Relaxed structures: P-3m1 BaMg2P2(10-11) on I-42d AgGaSe2(110)

4 cells of BaMg2P2(10-11) on 3 of AgGaSe2(110), with [1-210] along [1-10]; the film is strained by −2.8% and −2.9% in the plane and +1.1% along its normal. The learned potential PET-MAD placed the film on the substrate, for up to three pairs of terminations. DFT then relaxed up to 6 Å on each side of the interface, with the rest of the substrate held and the rest of the film rigid, and the same atoms of each slab alone.

The interface (33 Ag, 28 Ba, 33 Ga, 56 Mg, 56 P and 66 Se atoms), relaxed in r2SCAN+rVV10:
272
Lattice="5.17 6.6954 0 -15.5914 6.6954 0 0 0 60.48" pbc="T T F"
Se -10.952 6.03 7.354
Se -4.032 6.029 7.354
Se 2.889 6.029 7.354
Se 0 2.494 8.016
Se -8.671 9.19 8.016
Se -1.75 9.19 8.016
Ag -4.598 3.78 8.461
Ag 2.323 3.78 8.461
Ga -9.143 6.889 8.472
Ga -2.223 6.889 8.472
Ga 4.698 6.889 8.472
Ag -6.348 10.475 8.461
Ag -11.84 6.541 9.771
Ag -4.92 6.541 9.771
Ag 2.001 6.541 9.771
Se -7.571 5.835 9.92
Se -0.65 5.835 9.92
Se -9.321 12.53 9.92
Ga -7.823 3.424 10.029
Ga -0.903 3.424 10.029
Ga -9.574 10.119 10.029
Se -3.149 2.532 10.218
Se -11.82 9.227 10.218
Se -4.899 9.227 10.218
Se 0.273 2.64 12.014
Se -8.398 9.336 12.014
Se -1.478 9.336 12.014
Ga -4.343 3.336 12.149
Ga -13.014 10.031 12.149
Ga -6.093 10.031 12.149
Ag -0.018 0.014 12.159
Se -11.147 5.754 12.241
Se -4.227 5.754 12.241
Se 2.694 5.754 12.241
Ag -8.689 6.709 12.159
Ag -1.768 6.709 12.159
Se -3.331 2.408 14.129
Se -12.002 9.103 14.129
Se -5.082 9.103 14.129
Ag -7.796 3.348 14.259
Ag -0.875 3.348 14.259
Ga -12.131 6.695 14.259
Ga -5.211 6.695 14.259
Ga 1.71 6.695 14.259
Ag -9.546 10.043 14.259
Se -7.508 5.961 14.39
Se -0.587 5.961 14.39
Se -9.258 12.657 14.39
Se -10.968 5.961 16.244
Se -4.047 5.961 16.244
Se 2.873 5.961 16.244
Ga 0 0 16.374
Ag -4.335 3.348 16.374
Ag 2.585 3.348 16.374
Ga -8.671 6.695 16.374
Ga -1.75 6.695 16.374
Ag -6.086 10.043 16.374
Se 0.129 2.408 16.504
Se -8.542 9.103 16.504
Se -1.621 9.103 16.504
Se -7.666 5.755 18.359
Se -0.746 5.755 18.359
Se -9.417 12.451 18.359
Ga -7.796 3.348 18.489
Ga -0.875 3.348 18.489
Ag -12.131 6.695 18.489
Ag -5.211 6.695 18.489
Ag 1.71 6.695 18.489
Ga -9.546 10.043 18.489
Se -3.172 2.614 18.619
Se -11.843 9.309 18.619
Se -4.923 9.309 18.619
Se 0.288 2.614 20.474
Se -8.383 9.309 20.474
Se -1.462 9.309 20.474
Ag 0 0 20.604
Ga -4.335 3.348 20.604
Ga 2.585 3.348 20.604
Ag -8.671 6.695 20.604
Ag -1.75 6.695 20.604
Ga -6.086 10.043 20.604
Se -11.127 5.755 20.734
Se -4.206 5.755 20.734
Se 2.714 5.755 20.734
Se -3.331 2.408 22.588
Se -12.002 9.103 22.588
Se -5.082 9.103 22.588
Ag -7.796 3.348 22.719
Ag -0.875 3.348 22.719
Ga -12.131 6.695 22.719
Ga -5.211 6.695 22.719
Ga 1.71 6.695 22.719
Ag -9.546 10.043 22.719
Se -7.508 5.961 22.849
Se -0.587 5.961 22.849
Se -9.258 12.657 22.849
Se -10.81 5.748 24.475
Se -3.938 5.752 24.569
Se 2.82 6.024 24.749
Ga -0.027 0.069 24.785
Ag 2.494 3.383 24.849
Ga -8.634 6.721 24.832
Se -8.331 9.114 24.786
Ga -1.731 6.701 24.881
Se -1.523 9.123 24.934
Se 0.004 2.499 25.024
Ag -5.803 9.782 25.087
Ag -4.119 3.05 25.288
Ag -5.261 6.948 26.38
Ag -12.254 6.253 26.49
Se -11.537 8.905 26.677
Ga -9.421 10.049 26.696
Se -7.628 5.867 26.83
Ag 1.525 7.074 26.837
Se -9.543 12.442 26.778
Ga -7.687 3.461 26.893
Se -0.879 5.924 27.018
Ga -0.943 3.509 27.108
Se -4.709 9.323 27.355
Ga 2.49 3.571 27.705
Se -3.12 2.768 27.809
Ag -0.939 0.45 28.152
Se -8.144 9.267 28.579
Se 0.596 2.507 28.721
Se -11.02 6 28.729
Se -4.611 6.224 28.878
Se -1.411 9.391 28.884
Se 2.51 5.481 29.007
Ga -6.046 10.405 29.182
Ag -8.402 6.577 29.368
Ga -4.807 4.077 29.697
Ag -2.372 7.056 29.843
Mg -2.751 2.364 31.104
Mg -0.198 5.774 31.23
Mg -10.885 6.033 31.228
Mg -8.399 9.249 31.15
Ba 0.025 0.195 31.559
P -5.97 10.138 31.605
Ba 2.536 3.577 31.725
Ba -7.941 3.638 31.759
P -0.653 3.402 31.895
P -8.519 6.785 31.883
P 1.979 6.778 31.943
Ba -5.348 7.022 31.872
P -4.67 3.828 32.043
P -2.097 7.198 32.299
P -10.018 10.605 32.399
P -12.607 7.276 32.451
Mg -2.426 4.785 33.073
Mg 0.157 8.127 33.081
Mg -7.791 11.557 33.125
Mg -10.356 8.211 33.204
Mg -0.292 3.093 34.431
Mg -8.114 6.478 34.44
Mg 2.323 6.467 34.458
Mg -5.513 9.816 34.458
P -8.423 4.046 35.157
P 1.94 4.062 35.235
P -5.839 7.399 35.183
P -0.63 0.71 35.257
Ba -5.289 4.303 35.445
Ba -2.686 7.637 35.423
Ba -13.112 7.663 35.491
Ba -10.521 11.016 35.471
P -2.146 4.523 35.646
P 0.459 7.899 35.649
P -7.293 11.187 35.632
P -9.893 7.855 35.698
Mg -2.436 2.096 36.447
Mg -10.232 5.443 36.447
Mg 0.149 5.443 36.447
Mg -7.647 8.791 36.447
Mg -0.288 0.446 37.852
Mg -8.084 3.793 37.852
Mg 2.297 3.793 37.852
Mg -5.499 7.141 37.852
P -5.838 4.728 38.667
P -13.633 8.075 38.667
P -3.253 8.075 38.667
P -11.048 11.423 38.667
Ba -2.68 4.958 38.852
Ba -10.476 8.306 38.852
Ba -0.095 8.306 38.852
Ba -7.891 11.653 38.852
P -2.104 1.841 39.043
P -9.9 5.189 39.043
P 0.48 5.189 39.043
P -7.315 8.537 39.043
Mg 0.145 2.775 39.859
Mg -7.651 6.122 39.859
Mg 2.73 6.122 39.859
Mg -5.066 9.47 39.859
Mg -5.503 4.472 41.264
Mg -13.298 7.82 41.264
Mg -2.918 7.82 41.264
Mg -10.713 11.168 41.264
P -3.257 5.407 42.079
P -11.052 8.754 42.079
P -0.672 8.754 42.079
P -8.467 12.102 42.079
Ba -2.684 2.289 42.264
Ba -10.48 5.637 42.264
Ba -0.099 5.637 42.264
Ba -7.895 8.985 42.264
P 0.477 2.52 42.455
P -7.319 5.868 42.455
P 3.062 5.868 42.455
P -4.734 9.215 42.455
Mg -7.654 3.453 43.271
Mg -15.45 6.801 43.271
Mg -5.07 6.801 43.271
Mg -12.865 10.149 43.271
Mg -2.922 5.151 44.676
Mg -10.717 8.499 44.676
Mg -0.337 8.499 44.676
Mg -8.132 11.846 44.676
P -3.26 2.738 45.491
P -11.056 6.085 45.491
P -0.675 6.085 45.491
P -8.471 9.433 45.491
Ba -0.103 2.968 45.676
Ba -7.899 6.316 45.676
Ba 2.482 6.316 45.676
Ba -5.314 9.664 45.676
P -7.323 3.199 45.867
P -15.119 6.547 45.867
P -4.738 6.546 45.867
P -12.534 9.894 45.867
Mg -5.074 4.132 46.683
Mg -12.869 7.48 46.683
Mg -2.488 7.48 46.683
Mg -10.284 10.828 46.683
Mg -2.926 2.482 48.088
Mg -10.721 5.83 48.088
Mg -0.341 5.83 48.088
Mg -8.136 9.178 48.088
P -0.666 3.41 48.85
P -8.462 6.758 48.85
P 1.919 6.758 48.85
P -5.877 10.105 48.85
Ba -0.08 0.283 49.058
Ba -7.876 3.631 49.058
Ba 2.505 3.631 49.058
Ba -5.291 6.979 49.058
P -4.723 3.869 49.333
P -12.519 7.217 49.333
P -2.138 7.217 49.333
P -9.934 10.565 49.333
Mg -2.459 4.793 50.114
Mg -10.254 8.141 50.114
Mg 0.126 8.141 50.114
Mg -7.669 11.489 50.114
Mg -0.251 3.093 51.379
Mg -8.046 6.441 51.379
Mg 2.334 6.441 51.379
Mg -5.461 9.788 51.379
P -0.61 0.698 52.214
P -8.406 4.046 52.214
P 1.975 4.046 52.214
P -5.821 7.394 52.214
Ba -5.302 4.321 52.624
Ba -13.098 7.669 52.624
Ba -2.717 7.669 52.624
Ba -10.513 11.017 52.624
P -2.096 4.519 52.712
P -9.892 7.866 52.712
P 0.489 7.866 52.712
P -7.307 11.214 52.712
Mg -2.414 2.092 53.168
Mg -10.21 5.44 53.168
Mg 0.171 5.44 53.168
Mg -7.625 8.788 53.168

The strained slab of P-3m1 BaMg2P2(10-11) alone (28 Ba, 56 Mg and 56 P atoms), relaxed in r2SCAN+rVV10:
140
Lattice="5.17 6.6954 0 -15.5914 6.6954 0 0 0 35.84" pbc="T T F"
Mg -2.956 2.501 7.019
Mg -10.751 5.849 7.018
Mg -0.372 5.849 7.019
Mg -8.167 9.197 7.019
P -0.69 3.423 7.478
P -8.486 6.77 7.478
P 1.894 6.771 7.478
P -5.901 10.119 7.478
Ba -0.07 0.273 7.559
Ba -7.865 3.621 7.56
Ba 2.515 3.62 7.558
Ba -5.28 6.968 7.559
P -4.763 3.896 7.971
P -12.558 7.243 7.971
P -2.178 7.243 7.97
P -9.973 10.591 7.971
Mg -2.537 4.848 8.806
Mg -10.333 8.196 8.806
Mg 0.048 8.196 8.806
Mg -7.747 11.544 8.806
Mg -0.333 3.143 10.077
Mg -8.13 6.491 10.076
Mg 2.251 6.49 10.076
Mg -5.545 9.838 10.076
P -0.656 0.719 10.857
P -8.452 4.067 10.857
P 1.929 4.067 10.857
P -5.866 7.415 10.857
Ba -5.3 4.305 11.13
Ba -13.095 7.652 11.13
Ba -2.715 7.653 11.129
Ba -10.511 11 11.129
P -2.128 4.526 11.337
P -9.924 7.874 11.337
P 0.457 7.874 11.337
P -7.338 11.221 11.337
Mg -2.455 2.105 12.101
Mg -10.251 5.453 12.101
Mg 0.13 5.453 12.101
Mg -7.666 8.8 12.101
Mg -0.308 0.455 13.506
Mg -8.103 3.803 13.506
Mg 2.277 3.803 13.506
Mg -5.518 7.15 13.506
P -5.857 4.737 14.321
P -13.653 8.085 14.321
P -3.272 8.085 14.321
P -11.068 11.432 14.321
Ba -2.7 4.967 14.506
Ba -10.495 8.315 14.506
Ba -0.115 8.315 14.506
Ba -7.91 11.663 14.506
P -2.124 1.85 14.697
P -9.92 5.198 14.697
P 0.461 5.198 14.697
P -7.335 8.546 14.697
Mg 0.126 2.784 15.513
Mg -7.67 6.132 15.513
Mg 2.711 6.132 15.513
Mg -5.085 9.479 15.513
Mg -5.522 4.482 16.918
Mg -13.318 7.829 16.918
Mg -2.937 7.829 16.918
Mg -10.733 11.177 16.918
P -3.276 5.416 17.733
P -11.072 8.764 17.733
P -0.691 8.764 17.733
P -8.487 12.111 17.733
Ba -2.704 2.298 17.918
Ba -10.499 5.646 17.918
Ba -0.119 5.646 17.918
Ba -7.914 8.994 17.918
P 0.457 2.529 18.108
P -7.339 5.877 18.108
P 3.042 5.877 18.108
P -4.754 9.225 18.108
Mg -7.674 3.463 18.925
Mg -15.47 6.81 18.925
Mg -5.089 6.81 18.925
Mg -12.885 10.158 18.925
Mg -2.941 5.16 20.33
Mg -10.737 8.508 20.33
Mg -0.356 8.508 20.33
Mg -8.152 11.856 20.33
P -3.28 2.747 21.145
P -11.076 6.095 21.145
P -0.695 6.095 21.145
P -8.491 9.442 21.145
Ba -0.123 2.977 21.33
Ba -7.918 6.325 21.33
Ba 2.462 6.325 21.33
Ba -5.333 9.673 21.33
P -7.343 3.208 21.521
P -15.138 6.556 21.521
P -4.758 6.556 21.521
P -12.553 9.903 21.521
Mg -5.093 4.142 22.337
Mg -12.889 7.489 22.337
Mg -2.508 7.489 22.337
Mg -10.304 10.837 22.337
Mg -2.945 2.492 23.742
Mg -10.741 5.839 23.742
Mg -0.36 5.839 23.742
Mg -8.156 9.187 23.742
P -0.686 3.419 24.503
P -8.482 6.767 24.503
P 1.899 6.767 24.503
P -5.897 10.115 24.503
Ba -0.1 0.292 24.712
Ba -7.895 3.64 24.712
Ba 2.485 3.64 24.712
Ba -5.31 6.988 24.712
P -4.743 3.878 24.987
P -12.538 7.226 24.987
P -2.158 7.226 24.987
P -9.953 10.574 24.987
Mg -2.478 4.803 25.767
Mg -10.274 8.15 25.767
Mg 0.107 8.15 25.767
Mg -7.689 11.498 25.767
Mg -0.27 3.102 27.033
Mg -8.066 6.45 27.033
Mg 2.315 6.45 27.033
Mg -5.481 9.798 27.033
P -0.63 0.708 27.867
P -8.426 4.056 27.867
P 1.955 4.055 27.867
P -5.841 7.403 27.867
Ba -5.321 4.331 28.277
Ba -13.117 7.678 28.277
Ba -2.736 7.678 28.277
Ba -10.532 11.026 28.277
P -2.116 4.528 28.366
P -9.911 7.876 28.366
P 0.469 7.876 28.366
P -7.326 11.223 28.366
Mg -2.433 2.102 28.822
Mg -10.229 5.449 28.822
Mg 0.152 5.449 28.822
Mg -7.644 8.797 28.822
